Relaxed structures from a DFT study of interstitial H near the interface of HfO2/SiO2 on Si(001)

They can include metastable forms and reference structures, such as a clean host or a free molecule. Learned potentials proposed many of the starting structures, and made any amorphous part.

A periodic cell (H5Hf33O130Si122, net moment 1 μB), relaxed in r2SCAN:
290
Lattice="10.8885 0 0 0 10.8885 0 1.0762 -0.3654 37.9438" pbc="T T T"
O 2.896 2.666 0.111
O 8.364 8.051 0.175
Si 9.492 9.222 0.246
Si 4.062 3.805 0.266
Si 2.032 6.998 0.347
Si 1.621 1.684 0.387
Si 4.141 9.331 0.39
Si 7.539 1.749 0.537
Si 7.232 6.923 0.475
Si 9.214 3.524 0.578
Si 0.277 8.095 1.518
Si 2.858 -0.007 1.58
Si 5.706 2.727 1.629
Si 3.053 5.406 1.69
Si 5.669 8.142 1.72
Si 8.509 10.855 1.685
Si 0.134 2.708 1.828
Si 8.339 5.327 1.77
Si 4.308 1.312 2.946
Si 1.598 4.094 3.045
Si 9.823 6.731 2.968
Si 1.573 9.466 2.974
Si 7.073 9.512 3.023
Si 6.966 4.038 3.135
Si 4.382 6.734 3.092
Si 9.821 1.23 3.162
Si 2.965 2.669 4.347
Si 8.443 8.1 4.34
Si 5.667 -0.041 4.357
Si 8.389 2.635 4.412
Si 0.252 5.421 4.413
Si 2.958 8.112 4.354
Si 5.68 5.399 4.505
Si 0.292 10.768 4.463
Si 9.778 4.013 5.746
Si 4.333 9.457 5.73
Si 1.647 1.296 5.758
Si 7.027 1.287 5.756
Si 4.292 4.006 5.773
Si 1.619 6.764 5.753
Si 7.099 6.763 5.773
Si 9.776 9.425 5.769
Si 0.255 2.646 7.109
Si 5.678 2.651 7.105
Si 2.951 5.383 7.118
Si 8.435 5.371 7.124
Si 0.258 8.083 7.123
Si 5.711 8.112 7.117
Si 2.991 10.813 7.115
Si 8.404 10.806 7.097
Si 4.362 1.271 8.469
Si 9.766 1.274 8.463
Si 1.61 4.012 8.48
Si 7.046 4 8.46
Si 4.339 6.726 8.466
Si 9.805 6.721 8.482
Si 1.614 9.447 8.471
Si 7.083 9.458 8.495
Si 5.728 -0.063 9.843
Si 2.998 2.633 9.799
Si 8.386 2.624 9.824
Si 5.701 5.359 9.826
Si 11.135 5.359 9.848
Si 2.99 8.097 9.829
Si 8.461 8.087 9.843
Si 11.109 10.776 9.822
Si 1.62 1.251 11.101
Si 4.377 3.955 11.185
Si 9.724 4.002 11.165
Si 1.618 6.735 11.181
Si 7.077 6.727 11.163
Si 4.377 9.459 11.179
Si 7.071 1.265 11.258
Si 9.788 9.435 11.276
Si 11.099 2.572 12.4
Si 2.994 -0.059 12.486
Si 2.993 5.342 12.464
Si 5.767 8.112 12.534
Si 5.725 2.632 12.634
Si 8.383 5.371 12.559
Si 11.196 8.074 12.626
Si 8.373 10.754 12.666
Si 1.563 3.958 13.677
Si 4.416 6.666 13.731
Si 4.329 1.244 13.939
Si 9.825 1.24 13.886
Si 9.76 6.728 13.931
Si 1.766 9.432 13.919
Si 7.069 4.012 14.015
Si 7.022 9.399 14.118
Si 2.654 2.45 15.048
Si 10.981 5.104 15.056
Si 0.555 0.127 15.189
Si 8.786 2.871 15.191
Si 5.87 5.665 15.247
Si 5.205 10.403 15.29
Si 8.24 7.774 15.429
O 1.6 1.32 15.588
O 9.909 3.986 15.668
O 7.05 6.695 15.707
Si 3.317 8.922 15.661
H 3.783 7.54 15.928
H 0.887 5.73 16.136
O 3.044 3.297 16.381
O 8.226 2.132 16.54
H 5.652 0.039 16.613
O 5.072 5.398 16.648
O 11.014 10.383 16.647
O 8.853 8.06 16.935
O 2.497 9.271 17.048
Si 1.073 9.605 17.731
O 6.524 3.627 17.782
Si 2.59 3.382 17.93
Si 7.868 2.749 17.996
O 10.034 5.927 17.981
O 1.082 4.011 18.076
Si 5.318 4.668 18.066
Si 9.741 7.508 18.186
O 11.156 8.287 18.203
O 2.638 1.892 18.546
O 9.235 3.489 18.5
O 3.848 4.189 18.595
Si 10.511 4.514 18.649
O 7.357 1.616 19.009
O 1.45 10.449 19.045
O 5.928 5.597 19.249
O 8.964 7.759 19.623
Si 1.955 0.961 19.663
O 6.702 10.146 19.992
O 0.588 1.732 20.1
O 10.714 4.783 20.22
Si 7.545 0.635 20.266
O 9.17 0.443 20.357
Si 6.353 5.265 20.781
O 2.917 0.714 20.927
Si 10.347 1.229 21.114
O 7.804 4.63 21.076
Si 9.169 8.064 21.21
Hf 5.977 8.889 21.311
O 5.249 4.242 21.43
O 6.342 6.746 21.47
O 10.324 9.049 21.553
O 7.122 1.244 21.693
O 3.221 5.845 21.654
Hf 9.694 4.574 21.832
O 4.117 8.322 21.884
O 9.919 2.538 22.027
O 9.308 6.67 22.088
O 1.515 7.791 22.129
O 7.829 8.636 22.05
O 2.821 3.234 22.201
Si 3.86 4.458 22.198
O 10.962 0.382 22.353
Si 2.976 7.274 22.358
O 5.364 10.361 22.578
Hf 3.123 1.131 22.845
O 11.272 4.918 23.148
Hf 11.535 9.324 23.105
Hf 7.547 6.711 23.316
O 2.539 10.041 23.293
Hf 6.549 0.915 23.568
O 4.891 2.053 23.61
O 1.538 1.897 23.747
O 6.438 5.087 23.806
O 3.807 4.704 23.852
O 8.827 4.935 23.947
Hf 10.385 1.616 24.013
O 3.306 7.295 24.035
O 5.848 7.689 24.023
O 8.36 2.036 24.07
Hf 4.399 9.266 24.109
Hf 1.815 3.913 24.175
O 11.427 7.903 24.639
O 10.604 -0.236 24.736
Hf 10.395 6.109 24.73
O 8.687 7.513 24.785
O 6.185 10.205 24.896
Hf 7.467 3.682 25.01
Hf 5.015 6.004 24.979
O 3.685 0.421 25.052
O 10.965 3.172 25.271
O 1.347 5.561 25.471
O 6.537 1.726 25.587
Hf 4.52 2.269 25.76
O 2.688 3.084 25.896
O 5.559 4.087 25.917
Hf 2.124 7.39 25.991
O 3.689 8.845 26.017
O 6.674 6.324 26.321
O 3.73 6.097 26.497
O 8.567 9.821 26.525
O 9.757 6.054 26.608
Hf 6.776 -0.201 26.766
O 1.424 0.834 26.834
Hf 8.264 7.639 26.784
Hf 10.486 10.469 26.784
O 7.968 3.809 26.902
O 1.247 9.173 26.863
Hf 2.986 10.531 26.901
O 9.894 1.508 27.004
Hf 0.913 2.774 27.152
O 4.663 0.915 27.361
O 6.466 8.849 27.553
Hf 6.479 4.956 27.884
O 9.938 7.996 28.026
O 1.919 6.964 28.063
O 7.25 1.165 28.2
O 10.361 3.961 28.199
O 2.216 3.845 28.311
Hf 8.85 2.538 28.367
O 4.885 3.674 28.413
Hf 3.337 5.533 28.474
O 7.988 6.215 28.547
Hf 9.92 5.9 28.746
O 5.193 6.416 28.839
O 2.74 9.77 28.858
O 10.595 10.386 28.866
Hf 11.69 8.557 28.97
Hf 5.581 1.912 29.203
O 0.91 1.913 29.335
O 7.275 3.51 29.398
Hf 5.745 8.354 29.385
O 5.391 10.508 29.653
O 3.711 1.538 29.893
O 11.046 6.971 30.104
Hf 2.347 3.009 30.185
O 9.262 1.923 30.26
O 2.903 5.147 30.367
O 7.358 8.218 30.364
Hf 3.588 10.391 30.511
Hf 10.884 0.534 30.574
O 9.515 4.699 30.739
O 4.379 8.494 30.876
O 0.895 9.395 30.877
O 5.835 2.531 31.23
Hf 7.912 3.275 31.386
O 1.926 0.884 31.594
O 1.042 3.723 31.633
Si 10.561 4.53 31.95
Si 7.691 8.43 31.931
O 3.488 3.408 32.059
O 7.056 4.957 32.066
Hf 11.146 7.895 32.128
O 2.376 7.239 32.248
O 9.154 7.875 32.197
O 9.863 0.121 32.257
O 7.44 9.982 32.283
Hf 2.498 5.212 32.442
Si 4.813 2.622 32.503
O 7.792 1.734 32.617
O 11.218 5.841 32.614
O 3.192 9.859 32.686
O 6.485 7.619 32.758
Si 8.39 0.271 32.899
O 4.241 1.137 32.867
O 4.71 5.969 32.931
Si 2.727 0.496 32.978
Hf 4.037 7.975 32.951
O 9.756 3.603 33.052
Si 6.359 5.963 33.085
O 5.43 3.325 33.839
O 11.185 8.728 33.926
O 1.908 0.785 34.301
O 2.428 5.2 34.4
O 8.253 0.069 34.519
O 7.173 5.849 34.496
Si 9.977 3.439 34.713
O 3.4 7.622 34.807
O 11.502 2.886 35.059
O 8.784 2.509 35.244
O 9.248 7.465 35.232
O 3.48 2.54 35.318
O 9.63 4.913 35.265
Si 1.949 1.957 35.432
Si 5.108 2.792 35.362
Si 2.433 6.448 35.425
Si 10.747 8.131 35.352
Si 7.807 1.238 35.54
O 6.194 1.563 35.501
Si 8.476 6.057 35.458
O 11.813 6.97 35.715
O 5.446 3.788 36.61
O 10.81 9.207 36.598
O 1.867 1.25 36.889
O 2.865 5.859 36.88
O 8.16 0.757 37.032
O 7.862 5.969 36.959
H 5.87 9.535 37.123
H 10.775 3.587 37.195
O 4.141 7.824 37.859

A periodic cell (H5Hf33O130Si122, charge -1), relaxed in r2SCAN:
290
Lattice="10.8885 0 0 0 10.8885 0 1.0762 -0.3654 37.9438" pbc="T T T"
O 2.86 2.725 0.101
O 8.327 8.105 0.158
Si 9.467 9.265 0.246
Si 4.039 3.851 0.269
Si 1.599 1.73 0.4
Si 2.01 7.045 0.36
Si 4.11 9.379 0.398
Si 7.207 6.969 0.479
Si 7.516 1.794 0.552
Si 9.188 3.573 0.585
Si 0.249 8.145 1.525
Si 2.833 0.045 1.59
Si 5.679 2.775 1.634
Si 8.49 0.015 1.697
Si 3.035 5.458 1.702
Si 5.641 8.192 1.726
Si 0.11 2.762 1.835
Si 8.316 5.381 1.776
Si 4.277 1.37 2.958
Si 9.793 6.789 2.981
Si 1.539 9.526 2.982
Si 7.042 9.567 3.033
Si 6.935 4.098 3.139
Si 1.57 4.152 3.056
Si 4.352 6.797 3.112
Si 9.793 1.289 3.176
Si 5.635 0.02 4.369
Si 2.937 2.731 4.362
Si 8.356 2.7 4.423
Si 0.224 5.484 4.426
Si 2.922 8.183 4.372
Si 8.413 8.161 4.356
Si 5.655 5.459 4.519
Si 0.267 10.832 4.479
Si 1.617 1.365 5.779
Si 6.988 1.356 5.766
Si 4.261 4.072 5.788
Si 9.742 4.083 5.761
Si 1.58 6.838 5.771
Si 7.067 6.828 5.792
Si 4.294 9.534 5.754
Si 9.745 9.493 5.783
Si 8.37 -0.008 7.101
Si 0.221 2.721 7.122
Si 5.643 2.718 7.126
Si 2.925 5.464 7.125
Si 5.672 8.18 7.13
Si 2.962 0.009 7.153
Si 8.403 5.441 7.152
Si 0.22 8.155 7.152
Si 9.727 1.35 8.469
Si 4.326 1.369 8.522
Si 1.576 4.103 8.48
Si 7.009 4.069 8.484
Si 4.306 6.8 8.493
Si 9.757 6.803 8.525
Si 1.583 9.518 8.497
Si 7.035 9.543 8.494
Si 11.076 -0.022 9.826
Si 8.353 2.696 9.844
Si 2.949 2.759 9.834
Si 5.698 0.005 9.871
Si 5.66 5.423 9.856
Si 11.118 5.44 9.869
Si 2.977 8.186 9.863
Si 8.38 8.176 9.866
Si 1.611 1.319 11.096
Si 9.705 4.078 11.174
Si 1.6 6.822 11.21
Si 7.003 6.809 11.204
Si 4.327 9.572 11.229
Si 7.03 1.346 11.285
Si 4.325 4.07 11.263
Si 9.725 9.53 11.263
Si 11.079 2.631 12.393
Si 3.12 0.228 12.511
Si 2.981 5.497 12.582
Si 8.389 5.484 12.555
Si 5.679 8.171 12.599
Si 11.153 8.195 12.585
Si 8.345 -0.045 12.696
Si 5.704 2.728 12.66
Si 1.558 3.998 13.668
Si 1.74 9.658 13.68
Si 9.81 1.327 13.922
Si 9.786 6.817 13.929
Si 7.073 4.143 13.977
Si 4.267 6.899 14.03
Si 7.005 9.45 14.128
Si 4.698 1.588 14.472
Si 0.614 0.19 15.124
Si 2.674 2.54 15.087
Si 10.993 5.163 15.05
Si 8.763 2.991 15.173
Si 3.276 8.756 15.19
Si 5.885 5.75 15.28
Si 5.128 10.305 15.315
Si 8.256 7.838 15.436
H 5.584 2.278 15.521
O 1.632 1.379 15.601
O 9.898 4.081 15.691
O 7.079 6.757 15.775
H 0.896 5.782 16.14
O 2.905 3.472 16.412
O 8.203 2.244 16.521
O 11.215 10.259 16.531
O 5.144 5.367 16.691
O 2.477 8.623 16.666
H 5.496 10.451 16.759
O 8.9 8.135 16.94
Si 1.288 9.368 17.498
Si 7.867 2.737 18.013
Si 2.553 3.442 17.971
O 6.469 3.545 17.983
O 10.007 5.954 17.982
Si 5.306 4.656 18.115
O 1.041 4.025 18.174
Si 9.774 7.548 18.176
O 11.212 8.287 18.232
O 2.663 1.941 18.55
O 9.206 3.511 18.552
O 3.817 4.24 18.645
Si 10.467 4.553 18.666
O 1.982 10.278 18.657
O 7.497 1.485 18.948
O 5.921 5.613 19.285
Si 2.061 0.781 19.477
O 8.996 7.774 19.626
O 11.439 1.277 19.858
O 6.66 10.085 19.977
Si 7.534 0.554 20.243
O 10.673 4.843 20.241
O 9.121 0.248 20.476
O 2.917 0.612 20.843
Si 6.355 5.209 20.791
Si 10.394 1.043 21.038
O 7.795 4.555 21.096
Si 9.176 8.008 21.22
Hf 5.979 8.811 21.287
O 5.256 4.173 21.426
O 6.347 6.676 21.512
O 7.057 1.235 21.625
O 10.331 8.975 21.618
O 3.227 5.78 21.658
Hf 9.682 4.48 21.824
O 10.031 2.431 21.881
O 4.129 8.252 21.895
O 7.826 8.581 22.046
O 9.298 6.601 22.085
O 1.529 7.719 22.149
O 2.818 3.167 22.154
Si 3.861 4.384 22.178
O 11.072 0.307 22.321
Si 2.991 7.204 22.368
O 5.383 10.288 22.56
Hf 3.119 1.054 22.749
O 11.265 4.828 23.147
Hf 0.679 9.258 23.123
Hf 7.555 6.649 23.321
O 2.575 9.98 23.278
Hf 6.559 0.868 23.507
O 4.874 1.964 23.561
O 1.582 1.834 23.736
O 3.819 4.613 23.84
O 6.446 5.018 23.817
Hf 10.424 1.562 23.934
O 8.395 2.004 23.989
O 8.836 4.885 23.953
O 3.322 7.22 24.044
O 5.857 7.625 24.047
Hf 4.425 9.211 24.111
Hf 1.825 3.848 24.165
Hf 10.408 6.056 24.72
O 11.443 7.851 24.66
O 10.615 10.626 24.72
O 8.704 7.47 24.78
O 6.209 10.164 24.873
Hf 7.484 3.621 25.004
Hf 5.018 5.935 24.978
O 3.705 0.345 25.06
O 10.98 3.082 25.252
O 6.561 1.688 25.523
O 1.356 5.498 25.461
Hf 4.519 2.209 25.697
O 2.699 3.029 25.894
O 5.567 4.022 25.93
Hf 2.138 7.332 26.002
O 3.699 8.785 26.021
O 6.679 6.286 26.321
O 3.738 6.034 26.502
O 8.589 9.785 26.512
O 9.768 6.012 26.598
Hf 6.807 -0.226 26.735
O 1.442 0.789 26.841
Hf 8.279 7.599 26.772
Hf 10.509 10.437 26.776
O 7.977 3.77 26.898
O 1.265 9.136 26.862
Hf 3.009 10.487 26.896
O 9.91 1.466 27.03
Hf 0.923 2.728 27.146
O 4.676 0.914 27.344
O 6.474 8.84 27.544
Hf 6.491 4.929 27.885
O 9.955 7.958 28.012
O 1.928 6.92 28.063
O 7.249 1.15 28.174
O 10.373 3.928 28.191
O 2.221 3.808 28.311
Hf 8.86 2.51 28.368
O 4.885 3.693 28.461
Hf 3.363 5.486 28.487
O 8.006 6.184 28.542
Hf 9.938 5.869 28.739
O 5.206 6.41 28.838
O 2.759 9.733 28.861
O 10.604 10.347 28.862
Hf 11.705 8.525 28.967
Hf 5.58 1.894 29.191
O 0.909 1.881 29.338
O 7.282 3.482 29.395
Hf 5.748 8.348 29.376
O 5.394 10.505 29.654
O 3.71 1.521 29.884
O 11.052 6.948 30.101
Hf 2.341 2.985 30.19
O 9.262 1.891 30.261
O 2.887 5.127 30.372
O 7.363 8.218 30.355
Hf 3.59 10.379 30.514
Hf 10.883 0.502 30.573
O 9.523 4.675 30.729
O 4.391 8.488 30.88
O 0.902 9.373 30.875
O 5.835 2.512 31.226
Hf 7.912 3.255 31.385
O 1.927 0.866 31.593
O 1.039 3.697 31.644
Si 10.56 4.513 31.949
Si 7.695 8.414 31.924
O 3.488 3.391 32.058
O 7.056 4.939 32.061
Hf 11.149 7.878 32.131
O 2.38 7.221 32.245
O 9.156 7.852 32.182
O 9.865 0.103 32.263
O 7.447 9.961 32.297
Si 4.816 2.606 32.502
Hf 2.498 5.193 32.453
O 7.792 1.714 32.612
O 11.22 5.824 32.61
O 6.487 7.599 32.743
O 3.189 9.845 32.688
Si 8.392 0.256 32.91
O 4.241 1.121 32.862
O 4.71 5.954 32.931
Hf 4.039 7.961 32.949
Si 2.726 0.483 32.982
O 9.742 3.601 33.051
Si 6.36 5.947 33.082
O 5.428 3.317 33.834
O 11.177 8.729 33.916
O 1.906 0.785 34.302
O 2.425 5.208 34.41
O 8.247 0.072 34.531
O 7.171 5.843 34.493
Si 9.966 3.445 34.716
O 3.398 7.625 34.802
O 11.493 2.889 35.047
O 8.769 2.516 35.235
O 9.241 7.472 35.219
O 3.471 2.544 35.303
O 9.622 4.921 35.262
Si 1.941 1.962 35.432
Si 5.099 2.8 35.366
Si 2.426 6.46 35.434
Si 10.737 8.145 35.351
O 6.183 1.569 35.504
Si 8.469 6.066 35.462
Si 7.797 1.245 35.55
O 11.804 6.983 35.705
O 5.432 3.809 36.601
O 10.798 9.228 36.587
O 1.853 1.271 36.891
O 2.854 5.891 36.892
O 8.152 0.783 37.043
O 7.851 5.997 36.959
H 5.835 9.582 37.127
H 10.741 3.623 37.193
O 4.108 7.876 37.855

A periodic cell (H5Hf33O130Si122, charge -1), relaxed in r2SCAN:
290
Lattice="10.8885 0 0 0 10.8885 0 1.0762 -0.3654 37.9438" pbc="T T T"
O 2.862 2.747 0.099
O 8.33 8.126 0.15
Si 9.472 9.283 0.238
Si 4.044 3.869 0.264
Si 1.604 1.749 0.398
Si 2.015 7.064 0.358
Si 4.111 9.403 0.387
Si 7.52 1.812 0.549
Si 7.212 6.988 0.47
Si 9.19 3.592 0.578
Si 0.251 8.162 1.519
Si 2.837 0.066 1.588
Si 5.682 2.795 1.628
Si 8.495 0.033 1.691
Si 3.041 5.478 1.696
Si 5.644 8.214 1.711
Si 0.112 2.783 1.828
Si 8.319 5.401 1.769
Si 4.278 1.393 2.953
Si 1.571 4.175 3.047
Si 9.792 6.811 2.974
Si 1.538 9.547 2.975
Si 7.042 9.588 3.023
Si 6.936 4.12 3.132
Si 4.355 6.822 3.1
Si 9.794 1.311 3.169
Si 8.41 8.181 4.348
Si 5.636 0.042 4.361
Si 8.355 2.721 4.415
Si 2.935 2.754 4.354
Si 0.223 5.507 4.417
Si 2.923 8.205 4.36
Si 0.264 -0.036 4.471
Si 5.654 5.484 4.508
Si 4.29 9.559 5.742
Si 1.612 1.388 5.767
Si 6.984 1.382 5.76
Si 4.258 4.1 5.776
Si 9.739 4.108 5.75
Si 1.578 6.864 5.757
Si 7.062 6.852 5.784
Si 9.74 9.515 5.774
Si 2.955 0.035 7.14
Si 8.362 0.013 7.092
Si 0.217 2.745 7.109
Si 5.637 2.748 7.117
Si 2.919 5.491 7.11
Si 8.4 5.466 7.14
Si 0.215 8.176 7.14
Si 5.665 8.207 7.118
Si 4.315 1.397 8.507
Si 9.718 1.376 8.456
Si 1.566 4.135 8.464
Si 7 4.103 8.475
Si 4.295 6.829 8.477
Si 9.75 6.829 8.512
Si 1.577 9.544 8.484
Si 7.027 9.568 8.486
Si 11.058 -0.005 9.813
Si 8.344 2.722 9.829
Si 2.949 2.804 9.817
Si 5.662 5.476 9.841
Si 5.676 0.029 9.856
Si 11.108 5.465 9.857
Si 2.96 8.207 9.851
Si 8.368 8.193 9.853
Si 1.557 1.397 11.065
Si 4.312 4.137 11.237
Si 9.692 4.102 11.16
Si 1.59 6.839 11.202
Si 6.963 6.883 11.208
Si 4.385 9.52 11.217
Si 7.021 1.364 11.261
Si 9.702 9.555 11.252
Si 2.972 0.094 12.377
Si 11.031 2.657 12.429
Si 8.35 5.511 12.498
Si 5.664 2.747 12.608
Si 2.951 5.517 12.582
Si 11.113 8.197 12.569
Si 8.307 -0.039 12.688
Si 5.571 8.076 12.689
Si 1.5 4.047 13.679
Si 1.676 9.63 13.744
Si 4.274 1.335 13.906
Si 9.741 1.34 13.93
Si 7.017 4.174 13.915
Si 9.719 6.837 13.91
Si 6.959 9.455 14.086
Si 3.898 6.666 14.449
Si 2.608 2.534 15.041
Si 10.909 5.19 15.05
Si 0.536 0.21 15.148
Si 8.666 3.025 15.142
Si 3.279 8.812 15.246
Si 5.095 10.42 15.206
Si 5.851 5.719 15.294
H 2.958 5.974 15.445
Si 8.198 7.861 15.427
O 1.554 1.408 15.604
O 9.795 4.11 15.666
O 7.008 6.79 15.729
H 0.766 5.806 16.164
O 3.057 3.322 16.398
O 8.002 2.345 16.478
H 5.389 -0.017 16.599
O 11.146 10.295 16.565
O 5.366 5.132 16.737
O 2.469 8.755 16.716
O 8.861 8.084 16.942
Si 1.23 9.408 17.531
Si 2.579 3.4 17.933
Si 7.862 2.669 18.046
O 9.999 5.918 18.017
O 1.055 3.993 18.061
Si 5.338 4.558 18.21
Si 9.752 7.514 18.175
O 11.181 8.269 18.207
O 6.426 3.366 18.318
O 9.227 3.451 18.5
O 2.656 1.921 18.569
O 3.797 4.234 18.644
Si 10.489 4.493 18.63
O 1.877 10.287 18.733
O 7.681 1.303 18.869
O 5.924 5.594 19.325
Si 2.03 0.796 19.519
O 9 7.757 19.637
O 11.423 1.335 19.902
O 6.703 10.024 19.985
Si 7.579 0.493 20.243
O 10.722 4.723 20.213
O 9.146 0.194 20.594
Si 6.391 5.17 20.818
O 2.905 0.611 20.868
Si 10.412 1.034 21.096
O 7.837 4.522 21.106
Si 9.205 7.988 21.228
Hf 6.015 8.762 21.3
O 5.288 4.136 21.454
O 6.386 6.637 21.54
O 7.038 1.234 21.575
O 10.368 8.947 21.629
O 3.264 5.753 21.676
Hf 9.733 4.466 21.823
O 10.048 2.414 21.947
O 4.159 8.224 21.905
O 9.334 6.573 22.081
O 7.862 8.55 22.069
O 2.831 3.152 22.178
Si 3.891 4.356 22.199
O 1.56 7.69 22.163
O 11.13 0.294 22.351
Si 3.023 7.177 22.381
O 5.431 10.251 22.555
Hf 3.118 1.037 22.774
Hf 0.71 9.233 23.135
O 11.302 4.826 23.154
Hf 7.596 6.623 23.336
O 2.609 9.951 23.289
Hf 6.578 0.86 23.478
O 4.889 1.941 23.552
O 1.6 1.826 23.775
O 6.477 4.996 23.83
O 3.851 4.585 23.861
Hf 10.446 1.544 23.975
O 8.41 1.968 23.994
O 8.868 4.864 23.964
O 3.357 7.196 24.056
O 5.893 7.607 24.055
Hf 4.461 9.19 24.113
Hf 1.85 3.838 24.183
Hf 10.439 6.035 24.737
O 11.475 7.829 24.672
O 10.64 10.596 24.734
O 8.742 7.453 24.79
O 6.228 10.162 24.868
Hf 7.511 3.599 25.011
Hf 5.049 5.92 24.989
O 3.717 0.342 25.062
O 10.995 3.086 25.268
O 6.575 1.678 25.515
O 1.386 5.484 25.479
Hf 4.541 2.2 25.694
O 2.721 3.019 25.914
O 5.596 4.01 25.945
Hf 2.171 7.322 26.012
O 3.726 8.779 26.023
O 6.706 6.278 26.329
O 3.77 6.025 26.513
O 8.608 9.771 26.513
O 9.794 5.998 26.613
Hf 6.829 -0.232 26.727
O 1.457 0.778 26.847
Hf 8.305 7.59 26.779
Hf 10.528 10.416 26.787
O 8.003 3.759 26.904
O 1.292 9.125 26.868
Hf 3.029 10.481 26.895
O 9.924 1.45 27.022
Hf 0.948 2.719 27.16
O 4.694 0.912 27.344
O 6.49 8.838 27.544
Hf 6.516 4.92 27.892
O 9.983 7.956 28.012
O 1.96 6.914 28.073
O 7.265 1.141 28.172
O 10.392 3.914 28.2
O 2.238 3.806 28.323
Hf 8.881 2.494 28.368
O 4.905 3.693 28.474
Hf 3.393 5.477 28.497
O 8.031 6.177 28.549
Hf 9.961 5.857 28.746
O 5.234 6.405 28.847
O 2.781 9.729 28.864
O 10.625 10.34 28.871
Hf 0.844 8.516 28.972
Hf 5.598 1.885 29.193
O 0.929 1.873 29.341
O 7.305 3.47 29.395
Hf 5.766 8.348 29.375
O 5.413 10.507 29.66
O 3.727 1.518 29.887
O 11.075 6.941 30.104
Hf 2.359 2.98 30.197
O 9.281 1.883 30.264
O 2.908 5.122 30.381
O 7.384 8.224 30.35
Hf 3.608 10.377 30.517
Hf 10.903 0.496 30.579
O 9.541 4.672 30.73
O 4.409 8.486 30.88
O 0.926 9.368 30.879
O 5.852 2.508 31.227
Hf 7.93 3.249 31.386
O 1.946 0.865 31.596
O 1.055 3.693 31.649
Si 7.714 8.411 31.921
Si 10.577 4.511 31.951
O 3.503 3.385 32.064
O 7.071 4.934 32.057
Hf 11.168 7.874 32.131
O 2.396 7.218 32.247
O 9.174 7.846 32.179
O 9.883 0.099 32.269
O 7.466 9.956 32.302
Si 4.834 2.603 32.503
Hf 2.515 5.19 32.458
O 7.808 1.71 32.613
O 11.237 5.821 32.614
O 6.503 7.594 32.735
O 3.207 9.843 32.691
Si 8.409 0.252 32.914
O 4.261 1.117 32.867
O 4.725 5.95 32.932
Hf 4.057 7.959 32.947
Si 2.745 0.481 32.986
O 9.753 3.6 33.05
Si 6.376 5.942 33.077
O 5.446 3.319 33.832
O 11.192 8.734 33.912
O 1.921 0.785 34.303
O 2.44 5.21 34.415
O 8.259 0.074 34.535
O 7.188 5.842 34.487
Si 9.978 3.447 34.715
O 3.414 7.628 34.801
O 11.505 2.892 35.043
O 8.779 2.52 35.235
O 9.255 7.477 35.213
O 3.484 2.548 35.3
O 9.636 4.925 35.26
Si 10.75 8.153 35.347
Si 1.953 1.966 35.429
Si 5.112 2.806 35.364
Si 2.44 6.466 35.434
Si 7.807 1.25 35.549
O 6.193 1.574 35.505
Si 8.484 6.071 35.457
O 11.818 6.993 35.704
O 5.441 3.819 36.595
O 10.807 9.24 36.579
O 1.862 1.28 36.89
O 2.865 5.902 36.894
O 8.159 0.792 37.044
O 7.862 6.008 36.952
H 5.83 9.608 37.114
H 10.744 3.639 37.185
O 4.106 7.9 37.849
